Relaxed structures from a DFT study of the reaction Cl* + H* → HCl(g) (recombinative desorption) at neighbouring atoms of two dimers in one row (Ge-Cl and Ge-H) on otherwise clean Si(001)-2×1, with its top layer of Ge

They can include metastable forms and reference structures, such as a clean host or a free molecule. Learned potentials proposed many of the starting structures, and made any amorphous part.

A slab (ClGe16H33Si96), relaxed in r2SCAN+rVV10 with the first 64 atoms held:
146
Lattice="15.3748 0 0 0 15.3748 0 0 0 22.5" pbc="T T F"
H 1.922 0.789 6
H 5.766 0.789 6
H 9.609 0.789 6
H 13.453 0.789 6
H 1.922 3.055 6
H 5.766 3.055 6
H 9.609 3.055 6
H 13.453 3.055 6
H 1.922 4.633 6
H 5.766 4.633 6
H 9.609 4.633 6
H 13.453 4.633 6
H 1.922 6.899 6
H 5.766 6.899 6
H 9.609 6.899 6
H 13.453 6.899 6
H 1.922 8.476 6
H 5.766 8.476 6
H 9.609 8.476 6
H 13.453 8.476 6
H 1.922 10.742 6
H 5.766 10.742 6
H 9.609 10.742 6
H 13.453 10.742 6
H 1.922 12.32 6
H 5.766 12.32 6
H 9.609 12.32 6
H 13.453 12.32 6
H 1.922 14.586 6
H 5.766 14.586 6
H 9.609 14.586 6
H 13.453 14.586 6
Si 1.922 1.922 6.968
Si 5.766 1.922 6.968
Si 9.609 1.922 6.968
Si 13.453 1.922 6.968
Si 1.922 5.766 6.968
Si 5.766 5.766 6.968
Si 9.609 5.766 6.968
Si 13.453 5.766 6.968
Si 1.922 9.609 6.968
Si 5.766 9.609 6.968
Si 9.609 9.609 6.968
Si 13.453 9.609 6.968
Si 1.922 13.453 6.968
Si 5.766 13.453 6.968
Si 9.609 13.453 6.968
Si 13.453 13.453 6.968
Si 0 1.922 8.327
Si 3.844 1.922 8.327
Si 7.687 1.922 8.327
Si 11.531 1.922 8.327
Si 0 5.766 8.327
Si 3.844 5.766 8.327
Si 7.687 5.766 8.327
Si 11.531 5.766 8.327
Si 0 9.609 8.327
Si 3.844 9.609 8.327
Si 7.687 9.609 8.327
Si 11.531 9.609 8.327
Si 0 13.453 8.327
Si 3.844 13.453 8.327
Si 7.687 13.453 8.327
Si 11.531 13.453 8.327
Si 3.887 0.002 9.678
Si 7.669 -0.001 9.681
Si 11.581 0 9.683
Si 15.362 0.002 9.68
Si 3.858 3.844 9.687
Si 7.638 3.843 9.689
Si 11.541 3.84 9.685
Si 15.323 3.844 9.686
Si 3.894 7.686 9.682
Si 7.677 7.691 9.691
Si 11.581 7.688 9.687
Si 15.366 7.686 9.683
Si 3.857 11.531 9.682
Si 7.64 11.53 9.684
Si 11.551 11.532 9.678
Si 15.326 11.53 9.684
Si 1.941 0.003 10.963
Si 9.629 0.007 10.961
Si 1.898 3.848 10.966
Si 9.588 3.848 10.972
Si 1.948 7.685 10.966
Si 9.638 7.68 10.978
Si 1.901 11.529 10.965
Si 9.597 11.516 10.957
Si 5.78 0.015 11.107
Si 13.479 0.009 11.113
Si 13.425 3.846 11.119
Si 5.742 3.854 11.125
Si 5.785 7.677 11.117
Si 13.481 7.676 11.114
Si 5.743 11.526 11.115
Si 13.43 11.526 11.117
Si 1.918 1.924 12.3
Si 9.606 1.918 12.311
Si 1.922 5.766 12.31
Si 9.59 5.759 12.312
Si 1.921 9.608 12.303
Si 9.601 9.617 12.309
Si 9.614 13.443 12.274
Si 1.917 13.454 12.295
Si 5.758 1.927 12.515
Si 13.45 1.925 12.517
Si 5.779 5.768 12.535
Si 13.439 5.762 12.521
Si 5.743 9.602 12.506
Si 13.459 9.597 12.505
Si 5.727 13.464 12.487
Si 13.467 13.46 12.498
Si 7.749 9.575 13.75
Si 7.735 13.452 13.727
Si 3.763 1.8 13.792
Si 11.454 1.813 13.8
Si 0.07 2.054 13.793
Si 7.745 2.092 13.805
Si 0.064 5.635 13.792
Si 7.784 5.682 13.796
Si 3.776 5.902 13.801
Si 11.442 5.903 13.799
Si 11.475 9.412 13.792
Si 3.765 9.471 13.803
Si 0.072 9.727 13.788
Si 0.074 13.325 13.791
Si 3.755 13.588 13.796
Si 11.47 13.608 13.763
Ge 0.931 0.003 14.602
Ge 8.646 0.075 14.621
Ge 2.908 3.854 14.606
Ge 10.567 3.86 14.608
Ge 0.934 7.679 14.607
Ge 2.906 11.527 14.598
Ge 10.782 11.51 14.573
Ge 8.443 7.653 14.987
Ge 8.328 11.522 14.987
Ge 3.314 0.008 15.41
Ge 11.029 0.005 15.41
Ge 0.523 3.845 15.407
Ge 8.188 3.882 15.406
Ge 3.317 7.685 15.426
Ge 10.976 7.668 15.438
Ge 0.52 11.526 15.4
H 7.972 11.563 16.474
Cl 7.369 7.719 16.915

A slab (ClGe16H33Si96), relaxed in r2SCAN+rVV10 with the first 64 atoms held:
146
Lattice="15.3748 0 0 0 15.3748 0 0 0 22.5" pbc="T T F"
H 1.922 0.789 6
H 5.766 0.789 6
H 9.609 0.789 6
H 13.453 0.789 6
H 1.922 3.055 6
H 5.766 3.055 6
H 9.609 3.055 6
H 13.453 3.055 6
H 1.922 4.633 6
H 5.766 4.633 6
H 9.609 4.633 6
H 13.453 4.633 6
H 1.922 6.899 6
H 5.766 6.899 6
H 9.609 6.899 6
H 13.453 6.899 6
H 1.922 8.476 6
H 5.766 8.476 6
H 9.609 8.476 6
H 13.453 8.476 6
H 1.922 10.742 6
H 5.766 10.742 6
H 9.609 10.742 6
H 13.453 10.742 6
H 1.922 12.32 6
H 5.766 12.32 6
H 9.609 12.32 6
H 13.453 12.32 6
H 1.922 14.586 6
H 5.766 14.586 6
H 9.609 14.586 6
H 13.453 14.586 6
Si 1.922 1.922 6.968
Si 5.766 1.922 6.968
Si 9.609 1.922 6.968
Si 13.453 1.922 6.968
Si 1.922 5.766 6.968
Si 5.766 5.766 6.968
Si 9.609 5.766 6.968
Si 13.453 5.766 6.968
Si 1.922 9.609 6.968
Si 5.766 9.609 6.968
Si 9.609 9.609 6.968
Si 13.453 9.609 6.968
Si 1.922 13.453 6.968
Si 5.766 13.453 6.968
Si 9.609 13.453 6.968
Si 13.453 13.453 6.968
Si 0 1.922 8.327
Si 3.844 1.922 8.327
Si 7.687 1.922 8.327
Si 11.531 1.922 8.327
Si 0 5.766 8.327
Si 3.844 5.766 8.327
Si 7.687 5.766 8.327
Si 11.531 5.766 8.327
Si 0 9.609 8.327
Si 3.844 9.609 8.327
Si 7.687 9.609 8.327
Si 11.531 9.609 8.327
Si 0 13.453 8.327
Si 3.844 13.453 8.327
Si 7.687 13.453 8.327
Si 11.531 13.453 8.327
Si 3.861 0.001 9.684
Si 7.635 0 9.683
Si 11.546 0.002 9.679
Si 15.334 0.003 9.676
Si 3.889 3.841 9.682
Si 7.676 3.84 9.685
Si 11.578 3.842 9.689
Si 15.352 3.844 9.691
Si 3.861 7.686 9.684
Si 7.656 7.696 9.696
Si 11.56 7.69 9.683
Si 15.334 7.685 9.68
Si 3.886 11.532 9.682
Si 7.661 11.53 9.678
Si 11.567 11.53 9.687
Si 15.354 11.528 9.686
Si 1.903 0.002 10.963
Si 9.589 0.016 10.959
Si 1.941 3.846 10.965
Si 9.63 3.853 10.973
Si 1.904 7.684 10.966
Si 9.619 7.7 10.98
Si 1.938 11.529 10.965
Si 9.611 11.528 10.963
Si 5.743 0 11.123
Si 13.439 0.015 11.098
Si 5.785 3.836 11.11
Si 13.467 3.854 11.135
Si 5.748 7.682 11.115
Si 13.446 7.666 11.114
Si 5.778 11.531 11.116
Si 13.462 11.515 11.119
Si 1.921 1.923 12.299
Si 9.604 1.925 12.319
Si 1.92 5.764 12.308
Si 9.66 5.774 12.294
Si 1.922 9.607 12.301
Si 9.6 9.636 12.334
Si 1.922 13.454 12.296
Si 9.544 13.459 12.269
Si 5.764 1.924 12.52
Si 13.454 1.918 12.518
Si 5.752 5.754 12.501
Si 13.416 5.765 12.547
Si 5.743 9.601 12.505
Si 13.463 9.588 12.51
Si 5.76 13.454 12.515
Si 13.496 13.462 12.469
Si 7.772 5.789 13.727
Si 11.48 13.469 13.692
Si 0.075 1.792 13.793
Si 7.752 1.791 13.815
Si 3.767 2.054 13.795
Si 11.464 2.055 13.811
Si 3.771 5.632 13.798
Si 11.416 5.775 13.833
Si 0.061 5.893 13.789
Si 11.492 9.376 13.813
Si 0.075 9.461 13.795
Si 7.739 9.569 13.765
Si 3.762 9.733 13.796
Si 3.766 13.322 13.79
Si 0.082 13.583 13.794
Si 7.756 13.556 13.788
Ge 2.909 0 14.602
Ge 10.502 0.05 14.631
Ge 0.931 3.848 14.603
Ge 8.692 3.805 14.631
Ge 2.913 7.68 14.615
Ge 10.702 11.441 14.602
Ge 0.925 11.519 14.596
Ge 8.505 7.671 15.016
Ge 8.24 11.547 14.977
Ge 0.527 0.001 15.41
Ge 3.314 3.842 15.413
Ge 11.064 3.886 15.375
Ge 11.032 7.607 15.414
Ge 0.525 7.674 15.415
Ge 3.307 11.53 15.405
Ge 8.128 15.349 15.415
H 7.943 11.542 16.479
Cl 7.375 7.649 16.912

A slab (ClGe16H35Si96), relaxed in r2SCAN+rVV10 with the first 64 atoms held:
148
Lattice="15.3748 0 0 0 15.3748 0 0 0 25" pbc="T T F"
H 1.922 0.789 6
H 5.766 0.789 6
H 9.609 0.789 6
H 13.453 0.789 6
H 1.922 3.055 6
H 5.766 3.055 6
H 9.609 3.055 6
H 13.453 3.055 6
H 1.922 4.633 6
H 5.766 4.633 6
H 9.609 4.633 6
H 13.453 4.633 6
H 1.922 6.899 6
H 5.766 6.899 6
H 9.609 6.899 6
H 13.453 6.899 6
H 1.922 8.476 6
H 5.766 8.476 6
H 9.609 8.476 6
H 13.453 8.476 6
H 1.922 10.742 6
H 5.766 10.742 6
H 9.609 10.742 6
H 13.453 10.742 6
H 1.922 12.32 6
H 5.766 12.32 6
H 9.609 12.32 6
H 13.453 12.32 6
H 1.922 14.586 6
H 5.766 14.586 6
H 9.609 14.586 6
H 13.453 14.586 6
Si 1.922 1.922 6.968
Si 5.766 1.922 6.968
Si 9.609 1.922 6.968
Si 13.453 1.922 6.968
Si 1.922 5.766 6.968
Si 5.766 5.766 6.968
Si 9.609 5.766 6.968
Si 13.453 5.766 6.968
Si 1.922 9.609 6.968
Si 5.766 9.609 6.968
Si 9.609 9.609 6.968
Si 13.453 9.609 6.968
Si 1.922 13.453 6.968
Si 5.766 13.453 6.968
Si 9.609 13.453 6.968
Si 13.453 13.453 6.968
Si 0 1.922 8.327
Si 3.844 1.922 8.327
Si 7.687 1.922 8.327
Si 11.531 1.922 8.327
Si 0 5.766 8.327
Si 3.844 5.766 8.327
Si 7.687 5.766 8.327
Si 11.531 5.766 8.327
Si 0 9.609 8.327
Si 3.844 9.609 8.327
Si 7.687 9.609 8.327
Si 11.531 9.609 8.327
Si 0 13.453 8.327
Si 3.844 13.453 8.327
Si 7.687 13.453 8.327
Si 11.531 13.453 8.327
Si 3.89 0.001 9.683
Si 7.674 0.003 9.683
Si 11.579 0.001 9.687
Si 15.355 0 9.687
Si 3.861 3.843 9.686
Si 7.639 3.843 9.687
Si 11.544 3.84 9.682
Si 15.329 3.842 9.682
Si 3.892 7.686 9.684
Si 7.667 7.686 9.679
Si 11.573 7.687 9.685
Si 15.358 7.688 9.687
Si 3.859 11.532 9.685
Si 7.646 11.531 9.684
Si 11.553 11.532 9.678
Si 15.327 11.532 9.684
Si 1.942 0 10.964
Si 9.628 0.001 10.968
Si 1.902 3.844 10.965
Si 9.591 3.84 10.967
Si 1.943 7.687 10.966
Si 9.619 7.69 10.961
Si 1.901 11.531 10.966
Si 9.601 11.528 10.958
Si 5.787 0.008 11.113
Si 5.744 3.846 11.125
Si 13.432 3.835 11.11
Si 5.786 7.682 11.119
Si 13.468 7.691 11.119
Si 5.748 11.532 11.115
Si 13.433 11.538 11.118
Si 13.471 15.37 11.128
Si 1.922 1.922 12.299
Si 9.609 1.92 12.317
Si 1.925 5.765 12.304
Si 9.578 5.764 12.283
Si 1.923 9.609 12.303
Si 9.615 9.61 12.281
Si 1.92 13.454 12.302
Si 9.644 13.452 12.281
Si 5.766 1.922 12.521
Si 13.453 1.923 12.52
Si 5.772 5.763 12.526
Si 13.47 5.756 12.499
Si 5.756 9.611 12.508
Si 13.456 9.614 12.513
Si 5.752 13.46 12.502
Si 13.437 13.452 12.531
Si 11.455 5.785 13.738
Si 7.776 9.639 13.742
Si 7.772 13.429 13.736
Si 3.768 1.796 13.794
Si 11.463 1.784 13.813
Si 0.076 2.048 13.794
Si 7.755 2.065 13.816
Si 0.077 5.632 13.796
Si 7.779 5.65 13.789
Si 3.774 5.899 13.798
Si 3.77 9.479 13.798
Si 11.44 9.615 13.759
Si 0.073 9.738 13.793
Si 0.068 13.32 13.792
Si 11.428 13.537 13.798
Si 3.768 13.587 13.796
Ge 8.683 0.052 14.631
Ge 2.911 3.849 14.605
Ge 10.532 3.794 14.635
Ge 0.936 7.687 14.601
Ge 2.911 11.532 14.604
Ge 0.933 15.37 14.603
Ge 8.35 7.661 14.942
Ge 10.844 7.69 15.033
Ge 8.401 11.535 15.045
Ge 10.89 11.559 15.021
Ge 3.316 0.004 15.409
Ge 0.528 3.839 15.41
Ge 8.155 3.865 15.426
Ge 3.318 7.688 15.417
Ge 0.528 11.531 15.407
Ge 11.059 15.35 15.406
H 11.376 7.659 16.469
H 11.423 11.532 16.461
H 7.803 11.557 16.456
Cl 7.533 7.716 16.974

A slab (ClGe16H33Si96), relaxed in r2SCAN+rVV10 with the first 64 atoms held:
146
Lattice="15.3748 0 0 0 15.3748 0 0 0 25" pbc="T T F"
H 1.922 0.789 6
H 5.766 0.789 6
H 9.609 0.789 6
H 13.453 0.789 6
H 1.922 3.055 6
H 5.766 3.055 6
H 9.609 3.055 6
H 13.453 3.055 6
H 1.922 4.633 6
H 5.766 4.633 6
H 9.609 4.633 6
H 13.453 4.633 6
H 1.922 6.899 6
H 5.766 6.899 6
H 9.609 6.899 6
H 13.453 6.899 6
H 1.922 8.476 6
H 5.766 8.476 6
H 9.609 8.476 6
H 13.453 8.476 6
H 1.922 10.742 6
H 5.766 10.742 6
H 9.609 10.742 6
H 13.453 10.742 6
H 1.922 12.32 6
H 5.766 12.32 6
H 9.609 12.32 6
H 13.453 12.32 6
H 1.922 14.586 6
H 5.766 14.586 6
H 9.609 14.586 6
H 13.453 14.586 6
Si 1.922 1.922 6.968
Si 5.766 1.922 6.968
Si 9.609 1.922 6.968
Si 13.453 1.922 6.968
Si 1.922 5.766 6.968
Si 5.766 5.766 6.968
Si 9.609 5.766 6.968
Si 13.453 5.766 6.968
Si 1.922 9.609 6.968
Si 5.766 9.609 6.968
Si 9.609 9.609 6.968
Si 13.453 9.609 6.968
Si 1.922 13.453 6.968
Si 5.766 13.453 6.968
Si 9.609 13.453 6.968
Si 13.453 13.453 6.968
Si 0 1.922 8.327
Si 3.844 1.922 8.327
Si 7.687 1.922 8.327
Si 11.531 1.922 8.327
Si 0 5.766 8.327
Si 3.844 5.766 8.327
Si 7.687 5.766 8.327
Si 11.531 5.766 8.327
Si 0 9.609 8.327
Si 3.844 9.609 8.327
Si 7.687 9.609 8.327
Si 11.531 9.609 8.327
Si 0 13.453 8.327
Si 3.844 13.453 8.327
Si 7.687 13.453 8.327
Si 11.531 13.453 8.327
Si 3.887 0.003 9.678
Si 7.669 -0.001 9.681
Si 11.581 0 9.683
Si 15.361 0.002 9.68
Si 3.858 3.844 9.687
Si 7.638 3.843 9.689
Si 11.541 3.839 9.685
Si 15.322 3.844 9.686
Si 3.894 7.685 9.682
Si 7.677 7.69 9.69
Si 11.581 7.688 9.687
Si 15.365 7.686 9.684
Si 3.857 11.531 9.682
Si 7.642 11.53 9.684
Si 11.552 11.532 9.678
Si 15.326 11.53 9.684
Si 1.941 0.003 10.962
Si 9.629 0.007 10.961
Si 1.898 3.847 10.965
Si 9.588 3.848 10.972
Si 1.948 7.684 10.966
Si 9.638 7.681 10.978
Si 1.901 11.528 10.965
Si 9.598 11.517 10.957
Si 5.78 0.014 11.107
Si 13.479 0.009 11.114
Si 13.425 3.846 11.12
Si 5.742 3.854 11.125
Si 5.785 7.677 11.117
Si 13.481 7.677 11.114
Si 5.744 11.526 11.115
Si 13.43 11.526 11.117
Si 1.918 1.923 12.299
Si 9.607 1.917 12.311
Si 1.922 5.766 12.309
Si 9.591 5.759 12.311
Si 1.921 9.607 12.302
Si 9.602 9.618 12.31
Si 9.616 13.444 12.274
Si 1.918 13.454 12.295
Si 5.759 1.927 12.515
Si 13.45 1.925 12.517
Si 5.779 5.768 12.534
Si 13.439 5.762 12.522
Si 5.744 9.602 12.505
Si 13.458 9.597 12.506
Si 5.728 13.464 12.488
Si 13.467 13.459 12.498
Si 7.75 9.577 13.749
Si 7.737 13.451 13.726
Si 3.764 1.801 13.792
Si 11.455 1.813 13.801
Si 0.07 2.054 13.793
Si 7.746 2.092 13.805
Si 0.065 5.636 13.792
Si 7.785 5.683 13.795
Si 3.776 5.904 13.801
Si 11.441 5.904 13.8
Si 11.474 9.411 13.794
Si 3.764 9.472 13.801
Si 0.072 9.727 13.788
Si 0.074 13.324 13.79
Si 3.756 13.588 13.796
Si 11.469 13.606 13.763
Ge 0.931 0.003 14.601
Ge 8.65 0.075 14.62
Ge 2.908 3.855 14.605
Ge 10.566 3.861 14.606
Ge 0.936 7.679 14.607
Ge 2.906 11.527 14.598
Ge 10.784 11.508 14.581
Ge 8.444 7.654 14.985
Ge 8.329 11.522 14.988
Ge 3.313 0.008 15.409
Ge 11.033 0.004 15.41
Ge 0.523 3.845 15.407
Ge 8.189 3.882 15.404
Ge 3.319 7.686 15.426
Ge 10.977 7.667 15.439
Ge 0.521 11.525 15.4
H 7.97 11.563 16.475
Cl 7.364 7.718 16.91
